Relaxed structures: Fm-3m Ag(111) on R-3m RbTmO2(0001)

8 cells of Ag(111) on 6 of RbTmO2(0001), with [10-1] along [1-100]; the film is strained by +2.1% and +2.1% in the plane and −1.5% along its normal. The learned potential PET-MAD placed the film on the substrate, for up to three pairs of terminations. DFT then relaxed up to 6 Å on each side of the interface, with the rest of the substrate held and the rest of the film rigid, and the same atoms of each slab alone.

The interface (Ag40O36Rb18Tm18), relaxed in r2SCAN+rVV10:
112
Lattice="-5.1049 -2.9473 0 5.1049 -8.842 0 0 0 44.8" pbc="T T F"
Rb 1.575 -8.917 6.513
Rb -0.126 -5.97 6.513
Rb -1.828 -3.022 6.513
O 3.34 -9.858 8.361
O 1.638 -6.911 8.361
O -0.064 -3.964 8.361
O 0.04 -9.797 8.466
O -1.662 -6.85 8.466
O -3.363 -3.903 8.466
Tm 3.408 -7.854 9.472
Tm 1.707 -4.907 9.472
Tm 0.005 -1.96 9.472
Tm 1.688 -10.812 9.62
Tm -0.013 -7.865 9.62
Tm -1.715 -4.917 9.62
O 5.067 -8.861 10.712
O 3.365 -5.914 10.712
O 1.664 -2.966 10.712
O 1.724 -8.825 10.764
O 0.022 -5.878 10.764
O -1.68 -2.93 10.764
Rb 0 -9.824 12.816
Rb -1.702 -6.877 12.816
Rb 1.702 -6.877 12.816
Rb -3.403 -3.93 12.816
Rb 0 -3.93 12.816
Rb -1.702 -0.982 12.816
O 0 -7.86 14.923
O 3.403 -7.859 14.923
O -1.702 -4.912 14.923
O 1.702 -4.912 14.923
O -3.403 -1.965 14.923
O 0 -1.965 14.923
Tm 1.702 -8.842 16.046
Tm 0 -5.895 16.046
Tm 3.403 -5.895 16.046
Tm -1.702 -2.947 16.046
Tm 1.702 -2.947 16.046
Tm 0 0 16.046
O 0 -9.824 17.169
O -1.702 -6.877 17.169
O 1.702 -6.877 17.169
O -3.403 -3.93 17.169
O 0 -3.93 17.169
O -1.702 -0.982 17.169
Rb 0 -7.86 19.276
Rb 3.403 -7.859 19.276
Rb -1.702 -4.912 19.276
Rb 1.702 -4.912 19.276
Rb -3.403 -1.965 19.276
Rb 0 -1.965 19.276
O 1.676 -8.855 21.339
O -0.026 -5.907 21.34
O -1.728 -2.961 21.34
O -1.672 -8.823 21.39
O -3.376 -5.876 21.391
O -5.077 -2.93 21.391
Tm 1.707 -6.871 22.444
Tm 0.005 -3.924 22.449
Tm -1.696 -0.978 22.447
Tm -0.012 -9.829 22.58
Tm -1.715 -6.883 22.579
Tm -3.42 -3.937 22.575
O 3.356 -7.884 23.529
O 1.654 -4.939 23.532
O -0.051 -1.992 23.536
O 1.756 -10.772 23.627
O 0.058 -7.824 23.628
O -1.647 -4.879 23.628
Rb 1.833 -8.764 25.531
Rb 0.112 -5.827 25.532
Rb -1.634 -2.905 25.53
Ag 1.423 -9.685 29.008
Ag -1.127 -8.206 28.971
Ag 3.975 -8.208 28.978
Ag 1.424 -6.735 29
Ag -1.132 -5.254 29.001
Ag -3.681 -3.785 28.978
Ag 1.421 -3.786 28.975
Ag -1.128 -2.307 29.013
Ag 0.566 -11.152 31.29
Ag 3.122 -9.667 31.297
Ag 0.562 -8.198 31.293
Ag -1.985 -6.731 31.286
Ag 3.125 -6.725 31.287
Ag 0.57 -5.248 31.292
Ag -1.989 -3.779 31.296
Ag 0.576 -2.307 31.291
Ag -0.283 -9.672 33.591
Ag 2.269 -8.198 33.591
Ag -0.283 -6.725 33.591
Ag -2.836 -5.251 33.591
Ag 2.269 -5.251 33.591
Ag -0.283 -3.777 33.591
Ag -2.836 -2.304 33.591
Ag -0.283 -0.83 33.591
Ag 1.42 -9.677 35.91
Ag -1.133 -8.204 35.91
Ag 3.972 -8.204 35.91
Ag 1.42 -6.73 35.91
Ag -1.133 -5.256 35.91
Ag -3.685 -3.783 35.91
Ag 1.42 -3.783 35.91
Ag -1.133 -2.309 35.91
Ag 0.569 -11.147 38.23
Ag 3.121 -9.673 38.23
Ag 0.569 -8.2 38.23
Ag -1.983 -6.726 38.23
Ag 3.121 -6.726 38.23
Ag 0.569 -5.252 38.23
Ag -1.984 -3.779 38.23
Ag 0.569 -2.305 38.23

The strained slab of Fm-3m Ag(111) alone (Ag40), relaxed in r2SCAN+rVV10:
40
Lattice="-5.1049 -2.9473 0 5.1049 -8.842 0 0 0 22.4" pbc="T T F"
Ag 1.417 -9.674 6.572
Ag -1.135 -8.2 6.572
Ag 3.971 -8.2 6.573
Ag 1.418 -6.729 6.569
Ag -1.133 -5.253 6.573
Ag -3.689 -3.778 6.572
Ag 1.417 -3.778 6.572
Ag -1.135 -2.306 6.571
Ag 0.572 -11.149 8.888
Ag 3.123 -9.678 8.887
Ag 0.573 -8.201 8.888
Ag -1.981 -6.729 8.886
Ag 3.123 -6.728 8.886
Ag 0.571 -5.256 8.887
Ag -1.982 -3.782 8.886
Ag 0.57 -2.307 8.886
Ag -0.28 -9.676 11.192
Ag 2.273 -8.202 11.192
Ag -0.28 -6.729 11.192
Ag -2.832 -5.255 11.192
Ag 2.273 -5.255 11.192
Ag -0.28 -3.781 11.192
Ag -2.832 -2.308 11.192
Ag -0.28 -0.834 11.192
Ag 1.423 -9.681 13.511
Ag -1.129 -8.207 13.511
Ag 3.975 -8.207 13.511
Ag 1.423 -6.734 13.511
Ag -1.129 -5.26 13.511
Ag -3.682 -3.787 13.511
Ag 1.423 -3.787 13.511
Ag -1.129 -2.313 13.511
Ag 0.572 -11.151 15.831
Ag 3.125 -9.677 15.831
Ag 0.572 -8.204 15.831
Ag -1.98 -6.73 15.831
Ag 3.125 -6.73 15.831
Ag 0.572 -5.256 15.831
Ag -1.98 -3.782 15.831
Ag 0.572 -2.309 15.831
